Relaxed structures from a DFT study of an adlayer of C6H6 on Ru/Si-terminated CsCl-type RuSi(110)

They can include metastable forms and reference structures, such as a clean host or a free molecule. Learned potentials proposed many of the starting structures, and made any amorphous part.

A slab (C12H12Ru56Si56), relaxed in rev-vdW-DF2 with the first 56 atoms held:
136
Lattice="14.3579 0 0 -4.786 11.8446 0 0 0 25" pbc="T T F"
Si 3.59 0 6
Si 10.768 0 6
Ru 1.196 0.846 6
Ru 8.375 0.846 6
Si 5.982 1.692 6
Si 13.161 1.692 6
Ru 3.59 2.538 6
Ru 10.768 2.538 6
Si 1.196 3.384 6
Si 8.375 3.384 6
Ru -1.196 4.23 6
Ru 5.982 4.23 6
Si 3.59 5.076 6
Si 10.768 5.076 6
Ru 1.196 5.922 6
Ru 8.375 5.922 6
Si -1.196 6.768 6
Si 5.982 6.768 6
Ru 3.59 7.614 6
Ru 10.768 7.614 6
Si 1.197 8.46 6
Si 8.375 8.46 6
Ru -1.196 9.306 6
Ru 5.982 9.306 6
Si -3.59 10.152 6
Si 3.59 10.152 6
Ru 1.197 10.999 6
Ru 8.375 10.999 6
Si 0 0 8.072
Si 7.179 0 8.072
Ru 4.786 0.846 8.072
Ru 11.965 0.846 8.072
Si 2.393 1.692 8.072
Si 9.572 1.692 8.072
Ru 0 2.538 8.072
Ru 7.179 2.538 8.072
Si 4.786 3.384 8.072
Si 11.965 3.384 8.072
Ru 2.393 4.23 8.072
Ru 9.572 4.23 8.072
Si 0 5.076 8.072
Si 7.179 5.076 8.072
Ru -2.393 5.922 8.072
Ru 4.786 5.922 8.072
Si 2.393 6.768 8.072
Si 9.572 6.768 8.072
Ru 0 7.614 8.072
Ru 7.179 7.614 8.072
Si -2.393 8.46 8.072
Si 4.786 8.46 8.072
Ru 2.393 9.306 8.072
Ru 9.572 9.306 8.072
Si 0 10.152 8.072
Si 7.179 10.152 8.072
Ru -2.393 10.999 8.072
Ru 4.786 10.999 8.072
Ru 1.178 0.892 10.125
Ru 8.357 0.892 10.125
Ru 3.604 2.496 10.129
Ru 10.783 2.496 10.129
Ru -1.177 4.176 10.125
Ru 6.003 4.176 10.125
Ru 1.171 5.922 10.076
Ru 8.35 5.922 10.076
Ru 3.589 7.614 10.063
Ru 10.768 7.614 10.063
Ru -1.171 9.31 10.078
Ru 6.008 9.31 10.078
Ru 1.172 11.047 10.122
Ru 8.351 11.047 10.122
Si 1.195 3.389 10.207
Si 8.374 3.389 10.207
Si 3.577 5.092 10.162
Si 10.756 5.092 10.162
Si -1.2 6.784 10.179
Si 5.979 6.784 10.179
Si 1.199 8.444 10.181
Si 8.378 8.444 10.181
Si -3.577 10.13 10.158
Si 3.602 10.13 10.158
Si -1.195 11.836 10.213
Si 5.984 11.836 10.213
Si 5.976 1.695 10.261
Si 13.155 1.695 10.261
Ru 2.397 4.275 12.107
Ru 9.576 4.275 12.107
Ru -2.394 5.931 12.096
Ru 4.785 5.931 12.096
Ru -0.004 7.615 12.128
Ru 7.176 7.615 12.128
Ru 2.399 9.289 12.099
Ru 9.578 9.289 12.099
Ru -2.408 10.951 12.11
Ru 4.771 10.95 12.11
Si 2.396 1.695 12.214
Si 9.575 1.695 12.214
Si 4.761 3.438 12.215
Si 11.94 3.438 12.215
Si 0 5.098 12.232
Si 7.179 5.098 12.232
Si -0.007 10.123 12.245
Si 7.172 10.123 12.245
Si -4.748 11.769 12.15
Si 2.431 11.769 12.15
Ru 4.796 0.863 12.31
Ru 11.975 0.863 12.31
Ru -0.016 2.509 12.311
Ru 7.163 2.509 12.311
Si 2.412 6.787 12.339
Si 9.591 6.787 12.339
Si -2.413 8.435 12.354
Si 4.766 8.435 12.354
C 5.748 0.751 14.461
C 12.928 0.751 14.461
C -0.249 1.61 14.469
C 6.93 1.609 14.469
H 0.712 1.135 14.675
H 7.891 1.135 14.674
C 4.475 1.324 14.7
C 11.654 1.323 14.7
C -0.404 2.998 14.705
C 6.775 2.997 14.705
H 1.112 11.532 14.656
H 8.292 11.532 14.656
H 3.637 0.659 14.92
H 10.816 0.659 14.92
H 0.48 3.6 14.921
H 7.66 3.6 14.921
C 4.377 2.708 15.06
C 11.556 2.708 15.06
C 5.487 3.518 15.057
C 12.665 3.518 15.057
H 3.403 3.118 15.334
H 10.582 3.118 15.335
H -1.782 4.572 15.326
H 5.397 4.572 15.326

A slab (C12H12Ru56Si56), relaxed in rev-vdW-DF2 with the first 56 atoms held:
136
Lattice="14.3579 0 0 -4.786 11.8446 0 0 0 25" pbc="T T F"
Si 3.59 0 6
Si 10.768 0 6
Ru 1.196 0.846 6
Ru 8.375 0.846 6
Si 5.982 1.692 6
Si 13.161 1.692 6
Ru 3.59 2.538 6
Ru 10.768 2.538 6
Si 1.196 3.384 6
Si 8.375 3.384 6
Ru -1.196 4.23 6
Ru 5.982 4.23 6
Si 3.59 5.076 6
Si 10.768 5.076 6
Ru 1.196 5.922 6
Ru 8.375 5.922 6
Si -1.196 6.768 6
Si 5.982 6.768 6
Ru 3.59 7.614 6
Ru 10.768 7.614 6
Si 1.197 8.46 6
Si 8.375 8.46 6
Ru -1.196 9.306 6
Ru 5.982 9.306 6
Si -3.59 10.152 6
Si 3.59 10.152 6
Ru 1.197 10.999 6
Ru 8.375 10.999 6
Si 0 0 8.072
Si 7.179 0 8.072
Ru 4.786 0.846 8.072
Ru 11.965 0.846 8.072
Si 2.393 1.692 8.072
Si 9.572 1.692 8.072
Ru 0 2.538 8.072
Ru 7.179 2.538 8.072
Si 4.786 3.384 8.072
Si 11.965 3.384 8.072
Ru 2.393 4.23 8.072
Ru 9.572 4.23 8.072
Si 0 5.076 8.072
Si 7.179 5.076 8.072
Ru -2.393 5.922 8.072
Ru 4.786 5.922 8.072
Si 2.393 6.768 8.072
Si 9.572 6.768 8.072
Ru 0 7.614 8.072
Ru 7.179 7.614 8.072
Si -2.393 8.46 8.072
Si 4.786 8.46 8.072
Ru 2.393 9.306 8.072
Ru 9.572 9.306 8.072
Si 0 10.152 8.072
Si 7.179 10.152 8.072
Ru -2.393 10.999 8.072
Ru 4.786 10.999 8.072
Ru 8.416 0.82 10.124
Ru 1.156 0.872 10.124
Ru 10.77 2.54 10.093
Ru 3.551 2.575 10.114
Ru -1.17 4.194 10.12
Ru 5.967 4.218 10.072
Ru 1.231 5.883 10.126
Ru 8.38 5.907 10.078
Ru 10.764 7.63 10.078
Ru 3.556 7.654 10.126
Ru -1.181 9.318 10.072
Ru 5.956 9.343 10.12
Ru 1.236 10.962 10.114
Ru 8.374 10.996 10.093
Si 10.777 0.005 10.198
Si 5.98 1.707 10.165
Si 13.153 1.688 10.198
Si 8.374 3.397 10.181
Si 3.595 5.069 10.207
Si 10.76 5.081 10.177
Si -1.207 6.782 10.162
Si 5.993 6.755 10.162
Si 1.191 8.468 10.207
Si 8.384 8.456 10.177
Si -3.587 10.14 10.181
Si -1.193 11.829 10.165
Si 1.188 3.388 10.255
Si 3.598 10.149 10.255
Si 7.14 0.069 12.134
Ru 4.786 0.846 12.089
Ru 11.965 0.846 12.136
Si 2.432 1.623 12.134
Ru 7.183 2.56 12.11
Ru 9.574 4.236 12.128
Ru 4.812 5.929 12.106
Ru 11.951 5.938 12.098
Ru -0.025 7.608 12.106
Ru 7.193 7.599 12.098
Ru 9.57 9.301 12.128
Ru -2.397 10.977 12.11
Si 11.95 3.406 12.242
Si -0.043 5.114 12.216
Si 2.393 6.768 12.205
Si 4.83 8.424 12.216
Si 7.194 10.131 12.241
Si 9.579 1.719 12.254
Ru 0.008 2.552 12.297
Si 4.819 3.391 12.258
Ru 2.375 4.202 12.306
Si 7.202 5.096 12.334
Si 9.572 6.768 12.312
Si -2.415 8.441 12.333
Ru 2.413 9.334 12.305
Si -0.033 10.146 12.259
Ru 4.778 10.986 12.297
Si 9.565 11.818 12.254
C 0.951 2.424 14.447
C 2.156 3.251 14.449
C 3.831 11.114 14.446
C 2.631 10.281 14.45
H 8.488 0.336 14.642
H 1.074 1.357 14.644
H 3.108 2.752 14.64
H 1.676 10.775 14.642
C -0.304 3.033 14.691
C 2.043 4.64 14.7
C 2.752 8.893 14.702
C 5.091 10.513 14.689
H 13.194 2.397 14.912
H 2.95 5.205 14.922
H 1.848 8.323 14.924
H 5.946 11.154 14.91
C -0.363 4.418 15.058
C 0.772 5.191 15.065
C 4.026 8.348 15.066
C 5.157 9.129 15.058
H -1.325 4.853 15.335
H 6.121 8.7 15.334
H 0.709 6.243 15.353
H 4.095 7.298 15.354

A slab (C18H18Ru56Si56), relaxed in rev-vdW-DF2 with the first 56 atoms held:
148
Lattice="14.3579 0 0 -4.786 11.8446 0 0 0 25" pbc="T T F"
Si 3.59 0 6
Si 10.768 0 6
Ru 1.196 0.846 6
Ru 8.375 0.846 6
Si 5.982 1.692 6
Si 13.161 1.692 6
Ru 3.59 2.538 6
Ru 10.768 2.538 6
Si 1.196 3.384 6
Si 8.375 3.384 6
Ru -1.196 4.23 6
Ru 5.982 4.23 6
Si 3.59 5.076 6
Si 10.768 5.076 6
Ru 1.196 5.922 6
Ru 8.375 5.922 6
Si -1.196 6.768 6
Si 5.982 6.768 6
Ru 3.59 7.614 6
Ru 10.768 7.614 6
Si 1.197 8.46 6
Si 8.375 8.46 6
Ru -1.196 9.306 6
Ru 5.982 9.306 6
Si -3.59 10.152 6
Si 3.59 10.152 6
Ru 1.197 10.999 6
Ru 8.375 10.999 6
Si 0 0 8.072
Si 7.179 0 8.072
Ru 4.786 0.846 8.072
Ru 11.965 0.846 8.072
Si 2.393 1.692 8.072
Si 9.572 1.692 8.072
Ru 0 2.538 8.072
Ru 7.179 2.538 8.072
Si 4.786 3.384 8.072
Si 11.965 3.384 8.072
Ru 2.393 4.23 8.072
Ru 9.572 4.23 8.072
Si 0 5.076 8.072
Si 7.179 5.076 8.072
Ru -2.393 5.922 8.072
Ru 4.786 5.922 8.072
Si 2.393 6.768 8.072
Si 9.572 6.768 8.072
Ru 0 7.614 8.072
Ru 7.179 7.614 8.072
Si -2.393 8.46 8.072
Si 4.786 8.46 8.072
Ru 2.393 9.306 8.072
Ru 9.572 9.306 8.072
Si 0 10.152 8.072
Si 7.179 10.152 8.072
Ru -2.393 10.999 8.072
Ru 4.786 10.999 8.072
Ru 1.237 0.816 10.127
Ru 8.338 0.872 10.126
Ru 3.595 2.546 10.096
Ru 10.724 2.576 10.117
Ru -1.207 4.218 10.069
Ru 6.011 4.188 10.121
Ru 1.202 5.909 10.08
Ru 8.41 5.894 10.125
Ru 3.583 7.626 10.081
Ru 10.733 7.645 10.127
Ru -1.223 9.345 10.12
Ru 5.993 9.321 10.066
Ru 1.188 10.995 10.095
Ru 8.421 10.961 10.117
Si 3.599 0.002 10.199
Si 5.973 1.689 10.2
Si 13.162 1.701 10.162
Si 1.198 3.396 10.18
Si 3.583 5.079 10.181
Si 10.774 5.072 10.208
Si -1.182 6.751 10.157
Si 5.966 6.787 10.156
Si 1.203 8.458 10.181
Si 8.368 8.464 10.21
Si 3.59 10.14 10.181
Si 5.98 11.833 10.168
Si 8.376 3.378 10.255
Si -3.59 10.157 10.256
Ru 11.967 0.848 12.079
Ru 4.781 0.85 12.138
Ru 0.004 2.55 12.104
Ru 2.387 4.24 12.132
Si 7.125 5.139 12.147
Ru -2.356 5.918 12.109
Ru 4.778 5.936 12.103
Ru 0.012 7.596 12.102
Ru 7.132 7.619 12.109
Si -2.335 8.399 12.149
Ru 2.394 9.305 12.13
Ru 4.777 10.976 12.109
Si 14.33 0.05 12.206
Si 9.601 1.638 12.202
Si 2.386 1.714 12.237
Si 11.988 3.376 12.24
Si 9.566 6.77 12.224
Si 7.155 10.159 12.232
Si 2.395 11.823 12.242
Ru 7.198 2.545 12.3
Si 4.765 3.397 12.262
Ru 9.545 4.223 12.302
Si 0.012 5.088 12.321
Si 2.4 6.778 12.286
Ru 9.594 9.317 12.307
Si 0.023 10.139 12.257
Ru -2.405 10.978 12.301
Si 4.755 8.438 12.363
C 7.427 3.483 14.448
C 8.628 4.313 14.461
C 10.542 9.22 14.461
C -2.624 10.064 14.455
H 6.473 3.979 14.632
C 7.544 2.092 14.687
C 9.885 3.709 14.702
H 8.499 5.378 14.661
H 10.682 8.156 14.659
H -1.666 9.581 14.657
C 9.275 9.809 14.697
C -2.761 11.455 14.69
H 2.92 0.195 14.908
H 6.641 1.517 14.906
H 10.745 4.346 14.918
H 8.424 9.161 14.915
C 0.744 0.146 15.048
C 8.817 1.54 15.049
C 9.947 2.321 15.052
C 9.196 11.195 15.051
H 8.878 0.483 15.317
H 0.666 1.202 15.315
H 10.912 1.888 15.322
H 8.225 11.616 15.32
H 1.399 6.504 15.437
H 0.933 4.063 15.494
C 1.943 4.429 15.694
C 2.204 5.802 15.665
H 3.704 7.343 15.85
C 3.497 6.272 15.898
H 2.768 2.457 16.015
C 2.972 3.53 15.981
C 4.262 4.001 16.23
C 4.526 5.371 16.178
H 5.538 5.742 16.361
H 5.062 3.296 16.469

A slab (C18H18Ru56Si56), relaxed in rev-vdW-DF2 with the first 56 atoms held:
148
Lattice="14.3579 0 0 -4.786 11.8446 0 0 0 25" pbc="T T F"
Si 3.59 0 6
Si 10.768 0 6
Ru 1.196 0.846 6
Ru 8.375 0.846 6
Si 5.982 1.692 6
Si 13.161 1.692 6
Ru 3.59 2.538 6
Ru 10.768 2.538 6
Si 1.196 3.384 6
Si 8.375 3.384 6
Ru -1.196 4.23 6
Ru 5.982 4.23 6
Si 3.59 5.076 6
Si 10.768 5.076 6
Ru 1.196 5.922 6
Ru 8.375 5.922 6
Si -1.196 6.768 6
Si 5.982 6.768 6
Ru 3.59 7.614 6
Ru 10.768 7.614 6
Si 1.197 8.46 6
Si 8.375 8.46 6
Ru -1.196 9.306 6
Ru 5.982 9.306 6
Si -3.59 10.152 6
Si 3.59 10.152 6
Ru 1.197 10.999 6
Ru 8.375 10.999 6
Si 0 0 8.072
Si 7.179 0 8.072
Ru 4.786 0.846 8.072
Ru 11.965 0.846 8.072
Si 2.393 1.692 8.072
Si 9.572 1.692 8.072
Ru 0 2.538 8.072
Ru 7.179 2.538 8.072
Si 4.786 3.384 8.072
Si 11.965 3.384 8.072
Ru 2.393 4.23 8.072
Ru 9.572 4.23 8.072
Si 0 5.076 8.072
Si 7.179 5.076 8.072
Ru -2.393 5.922 8.072
Ru 4.786 5.922 8.072
Si 2.393 6.768 8.072
Si 9.572 6.768 8.072
Ru 0 7.614 8.072
Ru 7.179 7.614 8.072
Si -2.393 8.46 8.072
Si 4.786 8.46 8.072
Ru 2.393 9.306 8.072
Ru 9.572 9.306 8.072
Si 0 10.152 8.072
Si 7.179 10.152 8.072
Ru -2.393 10.999 8.072
Ru 4.786 10.999 8.072
Ru 1.231 0.807 10.126
Ru 8.382 0.831 10.079
Ru 3.557 2.577 10.126
Ru 10.765 2.555 10.078
Ru -1.182 4.242 10.072
Ru 5.955 4.271 10.122
Ru 1.236 5.883 10.116
Ru 8.377 5.918 10.095
Ru 3.628 7.589 10.124
Ru 10.729 7.642 10.126
Ru -1.236 9.345 10.115
Ru 5.985 9.307 10.094
Ru 1.181 10.987 10.07
Ru 8.404 10.96 10.121
Si 10.761 0.002 10.175
Si 5.994 1.678 10.161
Si 13.152 1.704 10.16
Si 1.193 3.39 10.205
Si 8.385 3.381 10.178
Si 10.771 5.064 10.182
Si -1.194 6.753 10.165
Si 5.99 6.774 10.198
Si 1.194 8.476 10.165
Si 8.367 8.456 10.199
Si 3.587 10.165 10.182
Si -1.19 11.838 10.208
Si 3.597 5.072 10.256
Si -3.597 10.158 10.255
Ru 4.816 0.852 12.106
Ru 11.948 0.859 12.095
Ru -0.024 2.533 12.104
Ru 7.191 2.525 12.098
Ru 9.571 4.221 12.133
Ru 11.963 5.903 12.112
Si 2.353 6.84 12.134
Ru 0 7.614 12.089
Ru 7.181 7.611 12.136
Si -2.35 8.393 12.134
Ru 2.395 9.331 12.111
Ru 4.79 11.001 12.128
Si 14.311 0.039 12.215
Si 2.396 1.692 12.204
Si 4.831 3.348 12.218
Si 7.191 5.055 12.243
Si 9.563 6.742 12.247
Si 7.165 10.172 12.244
Si 7.207 0.023 12.341
Si 9.565 1.684 12.302
Si 11.95 3.364 12.316
Ru 2.416 4.249 12.309
Si -0.029 5.07 12.257
Ru 4.77 5.917 12.301
Si 4.793 8.488 12.254
Ru 9.582 9.321 12.299
Si 0.03 10.158 12.259
Ru -2.414 10.977 12.307
C 2.626 5.196 14.449
C 3.818 6.042 14.444
C 10.542 9.198 14.443
C -2.625 10.044 14.451
H 1.667 5.683 14.639
H 3.678 7.107 14.641
H 10.684 8.132 14.624
H -1.664 9.561 14.643
C 2.761 3.81 14.706
C 5.084 5.454 14.69
C 9.275 9.781 14.693
C -2.764 11.43 14.708
H 2.918 0.168 14.928
H 1.864 3.229 14.926
H 5.932 6.105 14.91
H 8.427 9.129 14.91
C 0.742 0.112 15.077
C 4.041 3.28 15.074
C 5.163 4.072 15.065
C 9.193 11.162 15.069
H 6.131 3.652 15.342
H 8.222 11.576 15.35
H 0.664 1.162 15.368
H 4.121 2.23 15.364
H 10.41 2.103 15.62
C 10.79 3.121 15.727
H 8.828 4.021 15.692
H 12.859 2.505 15.759
C 12.166 3.348 15.803
C 9.903 4.199 15.764
C -1.703 4.651 15.91
C 10.391 5.502 15.882
C 11.767 5.729 15.949
H 9.693 6.342 15.912
H -0.627 4.831 15.956
H -2.203 6.747 16.032

A slab (C18H18Ru56Si56), relaxed in rev-vdW-DF2 with the first 56 atoms held:
148
Lattice="14.3579 0 0 -4.786 11.8446 0 0 0 25" pbc="T T F"
Si 3.59 0 6
Si 10.768 0 6
Ru 1.196 0.846 6
Ru 8.375 0.846 6
Si 5.982 1.692 6
Si 13.161 1.692 6
Ru 3.59 2.538 6
Ru 10.768 2.538 6
Si 1.196 3.384 6
Si 8.375 3.384 6
Ru -1.196 4.23 6
Ru 5.982 4.23 6
Si 3.59 5.076 6
Si 10.768 5.076 6
Ru 1.196 5.922 6
Ru 8.375 5.922 6
Si -1.196 6.768 6
Si 5.982 6.768 6
Ru 3.59 7.614 6
Ru 10.768 7.614 6
Si 1.197 8.46 6
Si 8.375 8.46 6
Ru -1.196 9.306 6
Ru 5.982 9.306 6
Si -3.59 10.152 6
Si 3.59 10.152 6
Ru 1.197 10.999 6
Ru 8.375 10.999 6
Si 0 0 8.072
Si 7.179 0 8.072
Ru 4.786 0.846 8.072
Ru 11.965 0.846 8.072
Si 2.393 1.692 8.072
Si 9.572 1.692 8.072
Ru 0 2.538 8.072
Ru 7.179 2.538 8.072
Si 4.786 3.384 8.072
Si 11.965 3.384 8.072
Ru 2.393 4.23 8.072
Ru 9.572 4.23 8.072
Si 0 5.076 8.072
Si 7.179 5.076 8.072
Ru -2.393 5.922 8.072
Ru 4.786 5.922 8.072
Si 2.393 6.768 8.072
Si 9.572 6.768 8.072
Ru 0 7.614 8.072
Ru 7.179 7.614 8.072
Si -2.393 8.46 8.072
Si 4.786 8.46 8.072
Ru 2.393 9.306 8.072
Ru 9.572 9.306 8.072
Si 0 10.152 8.072
Si 7.179 10.152 8.072
Ru -2.393 10.999 8.072
Ru 4.786 10.999 8.072
Ru 1.239 0.821 10.124
Ru 8.338 0.874 10.126
Ru 3.593 2.541 10.098
Ru 10.725 2.576 10.119
Ru -1.205 4.218 10.07
Ru 6.007 4.186 10.12
Ru 1.202 5.907 10.08
Ru 8.409 5.887 10.124
Ru 3.582 7.628 10.08
Ru 10.735 7.647 10.127
Ru -1.226 9.343 10.122
Ru 5.998 9.319 10.069
Ru 1.192 10.994 10.092
Ru 8.417 10.96 10.115
Si 3.597 0.005 10.199
Si 5.972 1.688 10.199
Si 13.157 1.705 10.16
Si 1.197 3.395 10.182
Si 3.582 5.079 10.18
Si 10.772 5.072 10.204
Si -1.187 6.755 10.16
Si 5.967 6.788 10.156
Si 1.203 8.458 10.177
Si 8.368 8.467 10.211
Si 3.591 10.139 10.18
Si 5.98 11.833 10.17
Si 8.374 3.377 10.257
Si -3.583 10.146 10.255
Si 14.316 0.069 12.139
Ru 4.787 0.843 12.139
Ru 11.965 0.852 12.085
Ru -0.003 2.552 12.109
Ru 2.392 4.239 12.131
Si 7.121 5.137 12.15
Ru -2.365 5.919 12.105
Ru 4.777 5.941 12.1
Ru 0.011 7.602 12.098
Ru 7.138 7.613 12.11
Ru 2.392 9.305 12.129
Ru 4.777 10.975 12.107
Si 9.599 1.64 12.201
Si 11.983 3.381 12.249
Si 9.569 6.771 12.214
Si -2.35 8.42 12.213
Si 0.015 10.134 12.242
Si 7.146 10.152 12.249
Si 2.392 11.823 12.239
Si 2.394 1.719 12.255
Ru 7.192 2.547 12.3
Si 4.766 3.399 12.259
Ru 9.541 4.22 12.308
Si 0.01 5.093 12.298
Si 2.399 6.784 12.29
Ru 9.593 9.321 12.304
Ru -2.41 10.986 12.298
Si 4.756 8.44 12.365
C -3.353 11.084 14.447
C 7.413 3.456 14.451
C 8.607 4.299 14.462
C 9.809 10.245 14.454
H 1.301 0.306 14.636
H 6.454 3.938 14.646
H 8.852 10.733 14.647
C 7.547 2.065 14.684
C 9.87 3.707 14.702
H 8.466 5.362 14.665
C 9.939 8.858 14.704
C -2.09 10.491 14.691
H 6.651 1.48 14.899
H 10.723 4.352 14.923
H 9.039 8.279 14.924
H -1.237 11.137 14.905
C 8.827 1.525 15.042
C 9.949 2.318 15.049
C -3.141 8.319 15.063
C -2.014 9.107 15.057
H 8.901 0.468 15.305
H 10.918 1.894 15.315
H 11.29 7.266 15.343
H -1.046 8.682 15.328
H 0.677 4.663 15.417
H 2.768 6.01 15.517
C 1.622 4.186 15.687
C 2.793 4.942 15.744
H 0.736 2.233 15.924
C 1.658 2.818 15.97
C 4.002 4.331 16.085
H 4.915 4.93 16.135
C 2.867 2.206 16.306
C 4.04 2.964 16.363
H 2.895 1.139 16.538
H 4.985 2.487 16.637

A slab (C18H18Ru56Si56), relaxed in rev-vdW-DF2 with the first 56 atoms held:
148
Lattice="14.3579 0 0 -4.786 11.8446 0 0 0 25" pbc="T T F"
Si 3.59 0 6
Si 10.768 0 6
Ru 1.196 0.846 6
Ru 8.375 0.846 6
Si 5.982 1.692 6
Si 13.161 1.692 6
Ru 3.59 2.538 6
Ru 10.768 2.538 6
Si 1.196 3.384 6
Si 8.375 3.384 6
Ru -1.196 4.23 6
Ru 5.982 4.23 6
Si 3.59 5.076 6
Si 10.768 5.076 6
Ru 1.196 5.922 6
Ru 8.375 5.922 6
Si -1.196 6.768 6
Si 5.982 6.768 6
Ru 3.59 7.614 6
Ru 10.768 7.614 6
Si 1.197 8.46 6
Si 8.375 8.46 6
Ru -1.196 9.306 6
Ru 5.982 9.306 6
Si -3.59 10.152 6
Si 3.59 10.152 6
Ru 1.197 10.999 6
Ru 8.375 10.999 6
Si 0 0 8.072
Si 7.179 0 8.072
Ru 4.786 0.846 8.072
Ru 11.965 0.846 8.072
Si 2.393 1.692 8.072
Si 9.572 1.692 8.072
Ru 0 2.538 8.072
Ru 7.179 2.538 8.072
Si 4.786 3.384 8.072
Si 11.965 3.384 8.072
Ru 2.393 4.23 8.072
Ru 9.572 4.23 8.072
Si 0 5.076 8.072
Si 7.179 5.076 8.072
Ru -2.393 5.922 8.072
Ru 4.786 5.922 8.072
Si 2.393 6.768 8.072
Si 9.572 6.768 8.072
Ru 0 7.614 8.072
Ru 7.179 7.614 8.072
Si -2.393 8.46 8.072
Si 4.786 8.46 8.072
Ru 2.393 9.306 8.072
Ru 9.572 9.306 8.072
Si 0 10.152 8.072
Si 7.179 10.152 8.072
Ru -2.393 10.999 8.072
Ru 4.786 10.999 8.072
Ru 1.203 0.831 10.079
Ru 8.409 0.807 10.125
Ru 3.586 2.554 10.078
Ru 10.736 2.577 10.126
Ru 5.997 4.243 10.072
Ru -1.224 4.271 10.122
Ru 1.198 5.918 10.095
Ru 8.415 5.883 10.116
Ru 3.55 7.642 10.126
Ru 10.807 7.589 10.124
Ru -1.194 9.307 10.094
Ru 5.944 9.345 10.115
Ru 1.225 10.959 10.121
Ru 8.36 10.988 10.07
Si 3.582 0.002 10.175
Si 5.973 1.705 10.16
Si 13.173 1.678 10.161
Si 1.206 3.381 10.177
Si 8.371 3.39 10.205
Si 3.592 5.064 10.182
Si -1.189 6.774 10.198
Si 5.985 6.753 10.165
Si 1.189 8.455 10.199
Si 8.373 8.476 10.165
Si -3.592 10.165 10.182
Si 5.989 11.839 10.207
Si 10.776 5.072 10.256
Si 3.583 10.158 10.255
Ru 4.769 0.859 12.095
Ru 11.995 0.852 12.106
Ru 0.011 2.525 12.098
Ru 7.155 2.533 12.104
Ru 2.392 4.221 12.132
Ru 4.784 5.902 12.112
Si 9.532 6.84 12.135
Ru 0.002 7.611 12.136
Ru 7.179 7.613 12.09
Si 4.829 8.393 12.135
Ru 9.573 9.331 12.111
Ru -2.389 11.001 12.129
Si 7.132 0.039 12.215
Si 9.575 1.692 12.204
Si 12.011 3.348 12.217
Si 0.012 5.055 12.242
Si 2.385 6.741 12.25
Si -0.014 10.172 12.244
Si 0.027 0.024 12.34
Si 2.387 1.685 12.302
Si 4.77 3.364 12.316
Ru 9.596 4.249 12.308
Si 7.15 5.07 12.258
Ru 11.949 5.918 12.301
Si -2.386 8.488 12.253
Ru 2.405 9.32 12.3
Si 7.208 10.159 12.259
Ru 4.765 10.979 12.305
C 10.996 6.041 14.444
C 3.377 9.2 14.441
C 9.806 5.192 14.45
C 4.558 10.061 14.453
H 8.846 5.676 14.642
H 10.852 7.106 14.641
H 3.533 8.135 14.619
H 5.523 9.59 14.647
C 9.947 3.806 14.706
C -2.094 5.457 14.688
C 2.102 9.766 14.691
C 4.4 11.444 14.712
H 10.074 0.194 14.931
H 9.052 3.221 14.927
H -1.249 6.112 14.909
H 1.263 9.102 14.908
C 7.898 0.111 15.077
C 11.228 3.279 15.072
C 12.348 4.076 15.062
C 2.002 11.145 15.069
H -1.041 3.657 15.337
H 1.026 11.546 15.348
H 7.805 1.159 15.368
H 11.312 2.23 15.36
H 2.886 2.221 15.614
H 5.365 2.396 15.68
C 3.361 3.199 15.725
C 4.754 3.297 15.762
H 1.49 4.275 15.772
C 2.578 4.351 15.81
C 5.363 4.549 15.874
H 6.452 4.628 15.885
C 3.187 5.602 15.937
C 4.58 5.702 15.961
H 2.57 6.501 16.011
H 5.059 6.68 16.049
